Relaxed structures from a DFT study of a Si vacancy near the interface of SiO2 on Si0.75Ge0.25(001) strained to Si

They can include metastable forms and reference structures, such as a clean host or a free molecule. Learned potentials proposed many of the starting structures, and made any amorphous part.

A periodic cell (Ge20H6O69Si112, charge -1, net moment 1 μB), relaxed in r2SCAN:
207
Lattice="10.8886 0 0 0 10.8886 0 0.5327 0.1803 30.2467" pbc="T T T"
O 2.815 8.202 0.148
O 8.327 2.714 0.245
Si 4.414 4.119 0.648
Si 1.663 7.105 0.609
Si 3.937 9.321 0.637
Si 1.289 1.286 0.723
Si 7.255 1.57 0.774
Si 9.442 3.779 0.848
Si 7.457 7.384 0.773
Si 9.15 9.111 0.764
Si 2.825 5.417 1.853
Si 5.577 8.207 1.95
Si 2.832 0.044 1.981
Si 8.325 5.526 1.978
Si 0.103 8.207 1.979
Si 5.687 2.771 2.066
Si 8.295 10.86 2.109
Si 0.041 2.596 2.19
Si 4.22 1.405 3.34
Si 1.513 4.059 3.312
Si 4.208 6.78 3.278
Si 7.001 4.151 3.412
Si 9.706 6.807 3.384
Si 1.477 9.561 3.357
Si 6.844 9.563 3.407
Si 9.611 1.279 3.55
Si 2.88 2.759 4.729
Ge 0.16 5.398 4.748
Si 2.865 8.171 4.673
Si 8.287 8.201 4.699
Ge 5.51 0.028 4.81
Si 8.316 2.771 4.809
Ge 5.548 5.456 4.766
Ge 0.124 10.81 4.868
Ge 1.488 6.859 6.143
Ge 1.521 1.396 6.174
Ge 6.93 1.414 6.201
Si 4.194 4.086 6.173
Si 9.65 4.111 6.191
Ge 6.997 6.824 6.161
Si 9.622 9.433 6.203
Si 4.157 9.501 6.159
Si 2.843 5.468 7.537
Si 5.572 8.178 7.525
Si 8.311 10.863 7.545
Si 5.593 2.812 7.578
Si 10.998 2.756 7.554
Si 8.574 5.689 7.59
Si 10.75 7.894 7.594
Si 2.801 10.828 7.561
Si 4.18 1.392 8.838
Si 7.082 4.21 8.825
Si 1.358 9.383 8.812
Si 9.641 1.372 8.913
Si 1.391 4.197 8.896
Si 4.206 6.832 8.906
Si 7.037 9.415 8.898
Ge 10.751 5.659 10.226
Si 8.503 7.953 10.219
Si 2.812 8.192 10.246
Ge 5.561 10.879 10.246
Si 2.834 2.787 10.256
Si 8.308 2.786 10.263
Ge 5.612 5.439 10.256
Ge 10.997 10.822 10.258
Ge 1.523 1.36 11.642
Si 9.607 9.445 11.634
Si 4.155 9.558 11.641
Ge 6.902 1.426 11.663
Si 4.23 4.079 11.658
Si 9.658 4.1 11.687
Ge 1.481 6.78 11.656
Ge 7.002 6.825 11.688
Si 11.044 2.723 13.017
Si 2.914 5.428 13.045
Si 10.959 8.119 13.023
Si 5.554 8.241 12.971
Si 8.225 10.826 12.957
Si 5.533 2.781 13.138
Si 8.32 5.412 13.113
Si 2.862 10.908 13.108
Si 9.61 1.292 14.227
Si 1.434 9.445 14.32
Si 1.561 4.051 14.387
Si 4.267 6.888 14.352
Si 6.878 9.533 14.404
Si 4.182 1.421 14.54
Si 6.963 4.123 14.507
Si 9.647 6.802 14.486
Si 10.898 10.76 15.576
Si 8.375 2.646 15.691
Si 2.814 8.162 15.697
Ge 11.096 5.412 15.798
Ge 5.762 5.742 15.835
Si 8.269 8.222 15.79
Si 3.025 2.974 15.935
Ge 5.582 10.923 15.889
O 1.065 0.893 16.308
Si 10.073 3.627 16.967
Si 7.302 1.163 17.143
Si 4.204 4.605 17.075
Si 1.815 6.574 17.11
Si 3.967 9.615 17.089
Si 9.414 9.759 17.082
Si 0.806 2.02 17.439
O 2.317 2.631 17.443
Ge 6.937 7.184 17.492
O 3.023 5.604 17.654
O 8.366 10.904 17.654
H 3.038 10.538 17.801
O 5.013 3.981 18.349
H 9.643 3.995 18.329
O 1.103 7.215 18.431
O 9.991 8.972 18.41
O 6.805 2.014 18.451
Si 5.347 8.57 18.608
O 11.2 1.231 18.768
Si 6.318 3.413 19.102
O 7.544 4.483 19.156
O 9.59 6.423 19.193
Si 10.631 7.678 19.156
Si 8.005 6.039 19.373
O 5.944 9.859 19.465
O 4.76 7.544 19.764
Si 10.915 1.253 20.351
O 5.844 3.121 20.607
O 9.326 1.195 20.722
O 11.043 8.146 20.652
O 0.663 2.618 20.905
O 4.643 0.801 21.016
O 7.747 6.342 20.968
Si 5.639 10.421 20.956
O 0.694 10.791 20.969
O 3.254 2.983 21.24
Si 4.566 7.682 21.369
Si 4.714 2.357 21.461
O 1.59 4.982 21.631
Si 10.928 9.448 21.601
O 7.032 10.914 21.586
O 3.041 7.282 21.728
Si 8.592 0.265 21.841
Si 1.78 3.362 21.794
O 4.933 9.211 21.786
O 9.346 9.721 21.854
O 5.522 6.684 22.201
Si 7.021 6.123 22.404
Si 2.329 6.087 22.553
O 6.994 4.563 22.864
O 5.208 2.542 22.996
O 0.78 9.175 23.003
O 8.748 0.97 23.28
O 1.523 2.841 23.3
O 3.47 5.259 23.35
O 7.71 6.976 23.6
O 1.332 6.703 23.657
Si 6.208 3.513 23.828
H 1.972 3.253 24.046
Si 0.663 8.077 24.179
O 10.017 7.769 24.492
Si 8.096 1.216 24.73
O 7.21 2.57 24.673
O 5.345 4.377 24.892
Si 3.922 5.131 24.887
Si 8.582 7.231 24.939
O 7.191 10.81 25.148
O 2.752 4.218 25.549
O 1.373 8.629 25.501
O 4.047 6.589 25.558
O 8.734 5.825 25.746
O 9.326 1.449 25.751
O 7.95 8.374 25.907
O 5.434 8.844 25.954
H 2.827 10.612 26.094
Si 6.881 9.569 26.158
O 0.761 2.703 26.391
Si 4.54 7.675 26.658
Si 2.14 9.449 26.665
Si 10.158 2.248 26.878
Si 2.037 3.581 26.854
O 9.356 3.622 27.213
Si 8.974 5.203 27.225
O 3.242 8.412 27.289
O 3.12 2.631 27.577
O 5.288 4.169 27.65
O 6.927 10.2 27.653
O 1.629 4.799 27.821
O 5.399 6.847 27.763
O 1.07 9.963 27.764
O 10.187 6.042 27.924
O 5.375 1.461 27.97
O 10.349 1.203 28.105
O 7.602 5.378 28.05
Si 4.573 2.835 28.257
Si 6.021 5.459 28.336
Si 6.154 0.248 28.731
Si 0.58 5.546 28.799
Si 11.024 10.781 28.805
O 9.917 9.77 29.426
O 1.38 6.751 29.514
O 5.099 10.208 29.535
H 7.71 7.341 29.58
O 7.223 0.952 29.705
O 4.428 3.133 29.84
O 10.912 4.465 29.851
O 5.772 5.374 29.937
H 2.345 2.436 30.002
O 0.999 0.356 30.08

A periodic cell (Ge20H6O69Si112), relaxed in r2SCAN:
207
Lattice="10.8886 0 0 0 10.8886 0 0.5327 0.1803 30.2467" pbc="T T T"
O 2.814 8.199 0.148
O 8.328 2.716 0.237
Si 4.425 4.119 0.635
Si 1.667 7.099 0.602
Si 3.933 9.319 0.627
Si 1.289 1.268 0.713
Si 7.257 1.571 0.762
Si 9.449 3.771 0.838
Si 7.451 7.386 0.767
Si 9.145 9.117 0.762
Si 2.842 5.413 1.848
Si 5.568 8.208 1.942
Si 2.832 0.037 1.982
Si 8.327 5.523 1.959
Si 0.103 8.204 1.964
Si 5.69 2.769 2.06
Si 8.294 10.87 2.108
Si 0.043 2.574 2.184
Si 4.221 1.403 3.333
Si 1.534 4.034 3.282
Si 4.213 6.778 3.286
Si 7.012 4.151 3.399
Si 9.706 6.804 3.361
Si 1.473 9.55 3.35
Si 6.824 9.581 3.384
Si 9.613 1.274 3.562
Si 8.27 8.213 4.646
Si 2.889 2.748 4.728
Ge 0.179 5.379 4.69
Si 2.859 8.17 4.675
Ge 5.502 0.033 4.811
Si 8.316 2.779 4.81
Ge 5.564 5.447 4.766
Ge 0.13 10.791 4.873
Ge 1.485 6.812 6.12
Ge 7 6.868 6.141
Ge 1.523 1.382 6.17
Ge 6.929 1.423 6.197
Si 4.204 4.086 6.171
Si 9.704 4.11 6.163
Si 9.565 9.434 6.175
Si 4.149 9.497 6.157
Si 2.849 5.455 7.539
Si 8.666 5.765 7.497
Si 10.658 7.812 7.496
Si 5.564 8.188 7.53
Si 8.295 10.872 7.548
Si 11.014 2.745 7.555
Si 5.623 2.842 7.578
Si 2.772 10.795 7.56
Si 4.182 1.391 8.842
Si 1.295 9.322 8.836
Si 9.64 1.373 8.907
Si 1.424 4.162 8.9
Si 7.143 4.272 8.851
Si 4.204 6.83 8.902
Si 7.002 9.449 8.907
Ge 10.818 5.588 10.248
Si 2.851 2.77 10.269
Si 8.325 2.793 10.269
Ge 5.618 5.456 10.263
Si 8.429 8.031 10.252
Si 2.801 8.175 10.251
Ge 10.978 10.817 10.264
Ge 5.543 10.895 10.263
Ge 1.524 1.349 11.644
Si 4.14 9.559 11.643
Ge 6.898 1.441 11.665
Si 4.24 4.077 11.661
Si 9.665 4.091 11.708
Ge 1.485 6.776 11.676
Ge 6.988 6.835 11.712
Si 9.595 9.464 11.658
Si 11.051 2.713 13.031
Si 10.949 8.117 13.029
Si 5.539 8.25 12.987
Si 8.213 10.843 12.973
Si 5.537 2.788 13.15
Si 2.921 5.422 13.056
Si 8.323 5.42 13.119
Si 2.856 10.904 13.119
Si 9.605 1.297 14.241
Si 1.428 9.44 14.326
Si 1.567 4.045 14.394
Si 4.265 6.888 14.366
Si 6.869 9.541 14.414
Si 4.183 1.42 14.544
Si 6.966 4.13 14.517
Si 9.645 6.804 14.498
Si 10.895 10.76 15.583
Si 8.376 2.654 15.704
Si 2.811 8.163 15.706
Ge 11.1 5.41 15.8
Ge 5.764 5.747 15.845
Si 8.264 8.227 15.795
Si 3.029 2.971 15.944
Ge 5.575 10.926 15.903
O 1.066 0.899 16.298
Si 10.08 3.629 16.977
Si 4.207 4.604 17.084
Si 1.815 6.573 17.116
Si 3.961 9.616 17.101
Si 9.413 9.762 17.09
Si 7.299 1.167 17.152
Si 0.808 2.016 17.443
O 2.321 2.624 17.445
Ge 6.937 7.189 17.499
O 3.023 5.602 17.653
O 8.363 10.906 17.653
H 3.025 10.541 17.8
H 9.654 4.007 18.336
O 5.016 3.982 18.352
O 1.1 7.215 18.43
O 9.99 8.97 18.409
O 6.803 2.016 18.456
Si 5.346 8.575 18.62
O 11.192 1.222 18.761
Si 6.321 3.415 19.111
O 7.548 4.484 19.145
O 9.59 6.424 19.189
Si 10.631 7.678 19.162
Si 8.008 6.037 19.378
O 5.944 9.868 19.463
O 4.769 7.543 19.772
Si 10.918 1.256 20.35
O 5.85 3.129 20.614
O 9.33 1.203 20.725
O 11.046 8.149 20.653
O 0.672 2.626 20.883
O 4.646 0.809 21.01
O 7.743 6.34 20.966
Si 5.641 10.43 20.958
O 0.699 10.794 20.963
O 3.26 2.993 21.233
Si 4.572 7.687 21.38
Si 4.715 2.364 21.465
O 1.594 4.989 21.619
Si 10.931 9.454 21.601
O 7.036 10.924 21.582
O 3.046 7.288 21.73
Si 8.595 0.27 21.843
Si 1.782 3.369 21.782
O 4.937 9.219 21.785
O 9.348 9.725 21.847
O 5.53 6.696 22.215
Si 7.026 6.125 22.41
Si 2.329 6.091 22.549
O 6.996 4.564 22.866
O 5.207 2.545 23
O 0.783 9.181 23.001
O 8.751 0.966 23.286
O 1.516 2.845 23.285
O 3.468 5.263 23.349
O 1.323 6.704 23.648
O 7.733 6.973 23.596
Si 6.209 3.514 23.83
H 1.972 3.248 24.031
Si 0.671 8.083 24.176
O 10.027 7.79 24.512
Si 8.092 1.213 24.732
O 7.211 2.57 24.675
O 5.348 4.383 24.893
Si 3.922 5.13 24.885
Si 8.594 7.234 24.942
O 7.186 10.808 25.149
O 2.757 4.205 25.544
O 1.404 8.633 25.486
O 4.037 6.583 25.569
O 8.752 5.828 25.748
O 9.318 1.442 25.762
O 7.943 8.367 25.91
O 5.428 8.842 25.954
H 2.831 10.625 26.124
Si 6.877 9.564 26.154
O 0.762 2.693 26.385
Si 4.537 7.673 26.66
Si 2.145 9.448 26.666
Si 2.037 3.572 26.845
Si 10.16 2.244 26.876
O 9.366 3.622 27.22
Si 8.979 5.201 27.225
O 3.244 8.412 27.301
O 3.116 2.627 27.584
O 5.284 4.17 27.651
O 6.924 10.192 27.654
O 1.627 4.793 27.809
O 5.4 6.85 27.768
O 1.051 9.94 27.757
O 10.182 6.038 27.948
O 5.38 1.464 27.971
O 7.603 5.377 28.046
O 10.356 1.205 28.112
Si 4.572 2.835 28.253
Si 6.024 5.46 28.327
Si 6.154 0.246 28.723
Si 0.586 5.534 28.795
Si 11.023 10.774 28.795
O 9.907 9.779 29.432
O 1.39 6.735 29.517
O 5.095 10.214 29.536
H 7.702 7.348 29.575
O 7.222 0.94 29.71
O 4.431 3.13 29.841
O 10.938 4.452 29.862
O 5.785 5.373 29.935
H 2.355 2.427 30.009
O 1.014 0.332 30.071

A periodic cell (Ge20H6O69Si112), relaxed in r2SCAN:
207
Lattice="10.8886 0 0 0 10.8886 0 0.5327 0.1803 30.2467" pbc="T T T"
O 2.828 8.189 0.192
O 8.336 2.703 0.287
Si 1.664 7.098 0.637
Si 4.414 4.124 0.672
Si 3.945 9.317 0.666
Si 1.287 1.296 0.762
Si 7.257 1.563 0.811
Si 7.475 7.394 0.801
Si 9.159 9.136 0.811
Si 9.455 3.763 0.886
Si 2.809 5.412 1.892
Si 2.828 0.038 2.006
Si 8.348 5.531 2.002
Si 0.105 8.208 2.008
Si 5.598 8.208 1.985
Si 5.698 2.782 2.091
Si 8.302 10.878 2.185
Si 10.922 2.574 2.261
Si 4.221 1.41 3.343
Si 4.211 6.779 3.293
Si 1.482 4.072 3.368
Si 7.031 4.156 3.434
Si 9.713 6.811 3.425
Si 1.463 9.561 3.385
Si 6.872 9.546 3.468
Si 9.607 1.289 3.666
Si 2.869 2.752 4.729
Si 2.87 8.182 4.675
Ge 5.52 0.039 4.81
Ge 0.134 5.428 4.836
Ge 5.553 5.442 4.761
Si 8.315 8.171 4.788
Si 8.335 2.852 4.918
Ge 0.112 10.743 4.957
Si 4.225 4.052 6.143
Si 4.124 9.54 6.133
Ge 1.484 1.418 6.171
Ge 6.961 1.396 6.204
Ge 1.558 6.843 6.18
Ge 6.927 6.841 6.203
Si 9.622 4.252 6.384
Si 9.653 9.323 6.366
Si 2.924 5.426 7.514
Si 5.489 8.222 7.502
Si 2.827 10.899 7.534
Si 5.567 2.748 7.552
Si 10.991 2.77 7.581
Si 8.316 10.848 7.57
Si 0.166 7.931 7.81
Si 8.264 5.709 7.852
Si 4.188 1.388 8.853
Si 9.638 1.372 8.921
Si 1.532 4.107 8.856
Si 6.923 4.105 8.907
Si 4.204 6.833 8.909
Si 1.507 9.507 8.892
Si 6.907 9.488 8.861
Si 8.263 7.855 9.93
Ge 11.018 5.716 9.959
Si 2.857 2.732 10.263
Si 8.309 2.784 10.265
Ge 5.516 5.404 10.302
Si 2.895 8.232 10.286
Ge 10.974 10.817 10.271
Ge 5.549 10.916 10.256
Si 9.55 9.287 11.44
Si 9.693 4.237 11.505
Ge 1.503 1.356 11.642
Ge 1.532 6.805 11.619
Ge 6.956 6.812 11.637
Ge 6.924 1.419 11.673
Si 4.186 4.032 11.691
Si 4.193 9.599 11.677
Si 11.029 2.808 12.91
Si 10.922 8.09 12.938
Si 8.248 10.734 12.857
Si 2.896 5.421 13.038
Si 8.342 5.439 13.023
Si 5.571 8.243 12.963
Si 5.538 2.761 13.135
Si 2.847 10.917 13.108
Si 9.618 1.291 14.09
Si 4.27 6.883 14.324
Si 1.4 9.432 14.253
Si 1.533 4.058 14.365
Si 6.988 4.13 14.437
Si 9.641 6.796 14.449
Si 6.904 9.523 14.384
Si 4.177 1.413 14.537
Si 10.883 10.78 15.498
Si 8.374 2.607 15.587
Si 2.79 8.155 15.644
Ge 11.071 5.405 15.779
Ge 5.776 5.729 15.794
Si 8.266 8.201 15.772
Si 3.006 2.971 15.909
Ge 5.58 10.902 15.863
O 1.048 0.878 16.277
Si 10.045 3.594 16.901
Si 4.208 4.596 17.038
Si 3.945 9.6 17.049
Si 9.413 9.76 17.026
Si 7.303 1.162 17.09
Si 1.808 6.567 17.075
Si 0.786 2.006 17.412
O 2.292 2.629 17.406
Ge 6.924 7.182 17.475
O 3.034 5.611 17.598
O 8.37 10.906 17.601
H 3.023 10.548 17.733
H 9.542 3.947 18.241
O 5.016 3.984 18.314
O 10.033 8.99 18.342
O 6.829 2.042 18.381
O 1.111 7.208 18.398
Si 5.319 8.567 18.589
O 11.187 1.239 18.751
Si 6.325 3.418 19.07
O 7.541 4.498 19.139
O 9.584 6.448 19.148
Si 10.64 7.693 19.117
Si 8.008 6.05 19.367
O 5.911 9.867 19.426
O 4.749 7.539 19.747
Si 10.918 1.262 20.342
O 5.854 3.1 20.567
O 11.047 8.163 20.61
O 9.33 1.209 20.72
O 0.678 2.626 20.887
Si 5.631 10.423 20.93
O 4.634 0.801 21.001
O 7.769 6.345 20.964
O 0.697 10.798 20.95
O 3.267 3.004 21.215
Si 4.719 2.36 21.44
Si 4.569 7.678 21.358
O 7.034 10.915 21.538
O 1.591 4.985 21.645
Si 10.928 9.453 21.578
O 3.049 7.276 21.729
Si 8.589 0.264 21.824
Si 1.792 3.365 21.784
O 4.938 9.21 21.761
O 9.344 9.72 21.819
O 5.537 6.687 22.182
Si 7.034 6.126 22.401
Si 2.334 6.089 22.566
O 6.996 4.564 22.852
O 5.216 2.548 22.972
O 0.769 9.169 22.981
O 8.732 0.942 23.276
O 1.546 2.821 23.284
O 3.472 5.261 23.366
O 7.718 6.965 23.609
O 1.341 6.716 23.668
Si 6.212 3.512 23.816
H 1.993 3.229 24.033
Si 0.661 8.09 24.176
O 10.018 7.775 24.503
Si 8.094 1.212 24.728
O 7.214 2.568 24.659
O 5.351 4.367 24.892
Si 3.931 5.126 24.901
Si 8.585 7.233 24.952
O 7.186 10.817 25.174
O 1.371 8.667 25.489
O 2.766 4.212 25.575
O 4.062 6.582 25.576
O 9.33 1.458 25.742
O 8.743 5.838 25.778
O 7.943 8.376 25.915
O 5.427 8.853 25.986
H 2.825 10.63 26.147
Si 6.878 9.572 26.178
O 0.764 2.704 26.408
Si 4.534 7.675 26.676
Si 2.13 9.453 26.68
Si 10.155 2.249 26.878
Si 2.042 3.577 26.875
O 9.351 3.62 27.229
Si 8.968 5.201 27.252
O 3.224 8.401 27.298
O 3.117 2.626 27.616
O 5.278 4.173 27.681
O 6.932 10.198 27.68
O 1.628 4.792 27.847
O 5.39 6.855 27.793
O 1.053 9.944 27.79
O 5.387 1.465 28.016
O 10.176 6.022 27.985
O 10.337 1.2 28.107
O 7.593 5.377 28.078
Si 4.572 2.834 28.287
Si 6.012 5.466 28.358
Si 6.163 0.242 28.76
Si 0.583 5.525 28.835
Si 11.024 10.794 28.819
O 9.92 9.802 29.482
O 1.38 6.735 29.555
H 7.733 7.345 29.61
O 5.105 10.203 29.568
O 7.232 0.924 29.757
O 4.436 3.13 29.876
O 10.944 4.438 29.904
O 5.758 5.388 29.966
O 1.015 0.394 30.078
H 2.352 2.492 30.096

A periodic cell (Ge20H6O69Si112, charge +1, net moment 1 μB), relaxed in r2SCAN:
207
Lattice="10.8886 0 0 0 10.8886 0 0.5327 0.1803 30.2467" pbc="T T T"
O 2.819 8.178 0.173
O 8.334 2.688 0.267
Si 4.402 4.106 0.639
Si 1.66 7.083 0.607
Si 3.938 9.303 0.641
Si 1.275 1.261 0.728
Si 7.25 1.548 0.77
Si 7.447 7.361 0.768
Si 9.138 9.09 0.751
Si 9.453 3.751 0.851
Si 2.813 5.4 1.864
Si 2.821 0.018 1.985
Si 8.328 5.508 1.968
Si 0.092 8.188 1.97
Si 5.579 8.187 1.964
Si 5.681 2.757 2.055
Si 8.288 10.83 2.113
Si 0.044 2.572 2.216
Si 4.212 1.392 3.323
Si 1.496 4.058 3.331
Si 4.193 6.762 3.285
Si 7.005 4.136 3.393
Si 9.7 6.792 3.38
Si 1.46 9.532 3.357
Si 6.853 9.533 3.426
Si 9.603 1.237 3.559
Si 2.874 2.745 4.713
Ge 5.549 5.431 4.748
Si 2.848 8.16 4.684
Si 8.304 8.166 4.731
Si 8.306 2.751 4.793
Ge 0.134 5.405 4.773
Ge 5.503 10.901 4.79
Ge 0.123 10.762 4.892
Ge 1.514 1.381 6.15
Si 4.197 4.07 6.142
Si 4.147 9.495 6.141
Ge 6.921 1.404 6.171
Si 9.657 4.069 6.195
Ge 1.488 6.824 6.185
Ge 6.963 6.825 6.171
Si 9.598 9.403 6.27
Si 11.014 2.725 7.547
Si 5.541 2.755 7.541
Si 2.887 5.445 7.527
Si 5.54 8.188 7.521
Si 2.835 10.862 7.529
Si 8.299 10.897 7.541
Si 8.303 5.415 7.565
Si 10.969 8.082 7.7
Si 4.167 1.391 8.844
Si 1.485 4.116 8.849
Si 9.64 1.382 8.914
Si 6.94 4.08 8.894
Si 4.202 6.838 8.907
Si 1.476 9.514 8.907
Si 6.935 9.526 8.856
Ge 10.91 5.608 10.073
Si 8.333 8.183 10.204
Si 2.865 2.775 10.272
Si 8.303 2.767 10.278
Ge 5.574 5.448 10.275
Si 2.867 8.219 10.28
Ge 5.534 10.934 10.273
Ge 11.01 10.89 10.291
Si 9.657 4.172 11.596
Ge 1.476 6.816 11.616
Si 9.627 9.488 11.626
Ge 1.537 1.401 11.671
Ge 6.901 1.44 11.693
Si 4.218 4.091 11.679
Ge 7.007 6.833 11.651
Si 4.179 9.589 11.673
Si 11.046 2.803 12.979
Si 2.894 5.452 13.033
Si 10.949 8.126 13.004
Si 5.582 8.267 12.973
Si 8.229 10.846 12.971
Si 8.347 5.454 13.078
Si 2.866 10.932 13.125
Si 5.536 2.805 13.153
Si 9.62 1.351 14.196
Si 4.274 6.906 14.334
Si 1.431 9.459 14.302
Si 1.555 4.088 14.388
Si 6.9 9.544 14.419
Si 6.982 4.158 14.484
Si 9.652 6.822 14.487
Si 4.189 1.438 14.55
Si 10.9 10.8 15.547
Si 8.382 2.676 15.676
Si 2.82 8.182 15.678
Ge 11.094 5.433 15.805
Ge 5.772 5.765 15.819
Si 8.274 8.228 15.802
Si 3.023 2.993 15.934
Ge 5.585 10.933 15.893
O 1.071 0.917 16.288
Si 10.079 3.64 16.968
Si 7.307 1.188 17.133
Si 4.216 4.621 17.067
Si 1.824 6.596 17.105
Si 3.963 9.629 17.087
Si 9.425 9.784 17.069
Si 0.807 2.027 17.443
O 2.315 2.651 17.43
Ge 6.936 7.201 17.498
O 3.038 5.628 17.626
O 8.377 10.93 17.623
H 3.024 10.567 17.761
O 5.032 4.004 18.328
H 9.632 4.012 18.321
O 6.814 2.042 18.428
O 1.115 7.242 18.414
O 10.027 9.006 18.379
Si 5.34 8.589 18.618
O 11.194 1.231 18.756
Si 6.33 3.434 19.1
O 7.558 4.502 19.133
Si 10.645 7.71 19.15
O 9.593 6.462 19.163
Si 8.02 6.053 19.382
O 5.937 9.887 19.445
O 4.766 7.555 19.761
Si 10.922 1.272 20.352
O 5.852 3.14 20.595
O 11.056 8.175 20.638
O 9.334 1.22 20.722
O 0.679 2.647 20.864
Si 5.639 10.447 20.947
O 4.643 0.825 20.993
O 7.763 6.345 20.968
O 0.703 10.813 20.968
O 3.264 3.017 21.216
Si 4.575 7.698 21.375
Si 4.714 2.379 21.453
O 1.592 5.006 21.627
Si 10.933 9.47 21.602
O 7.037 10.94 21.56
O 3.053 7.294 21.728
Si 8.595 0.282 21.835
Si 1.786 3.385 21.775
O 4.94 9.232 21.769
O 9.347 9.736 21.829
O 5.542 6.707 22.198
Si 7.033 6.13 22.412
Si 2.336 6.103 22.557
O 6.993 4.57 22.863
O 5.207 2.555 22.986
O 0.77 9.188 23.005
O 8.745 0.964 23.284
O 1.522 2.841 23.269
O 3.474 5.267 23.35
O 7.736 6.974 23.603
O 1.346 6.725 23.663
Si 6.207 3.518 23.827
H 1.978 3.235 24.021
Si 0.67 8.094 24.187
O 10.031 7.772 24.523
Si 8.083 1.21 24.73
O 7.205 2.569 24.67
O 5.346 4.379 24.896
Si 3.918 5.125 24.888
Si 8.594 7.231 24.952
O 7.175 10.806 25.148
O 2.753 4.196 25.543
O 1.387 8.663 25.5
O 4.029 6.575 25.578
O 9.306 1.436 25.764
O 8.737 5.827 25.768
O 7.946 8.371 25.913
O 5.426 8.832 25.955
H 2.84 10.634 26.14
Si 6.871 9.561 26.151
O 0.749 2.686 26.385
Si 4.53 7.668 26.663
Si 2.149 9.46 26.679
Si 2.024 3.566 26.841
Si 10.147 2.237 26.877
O 9.354 3.613 27.232
Si 8.961 5.191 27.24
O 3.241 8.412 27.306
O 3.096 2.619 27.592
O 5.266 4.159 27.664
O 6.913 10.188 27.654
O 1.609 4.787 27.807
O 5.389 6.844 27.777
O 1.078 9.955 27.795
O 5.36 1.452 27.993
O 10.159 6.024 27.979
O 10.344 1.198 28.116
O 7.586 5.358 28.067
Si 4.55 2.824 28.26
Si 6.004 5.452 28.335
Si 6.147 0.234 28.727
Si 0.575 5.519 28.802
Si 11.011 10.773 28.806
O 9.9 9.755 29.427
O 1.382 6.721 29.528
H 7.685 7.313 29.582
O 5.103 10.196 29.557
O 7.221 0.926 29.715
O 4.404 3.119 29.852
O 10.946 4.434 29.881
O 5.752 5.37 29.947
H 2.341 2.405 30.01
O 0.948 0.341 30.121
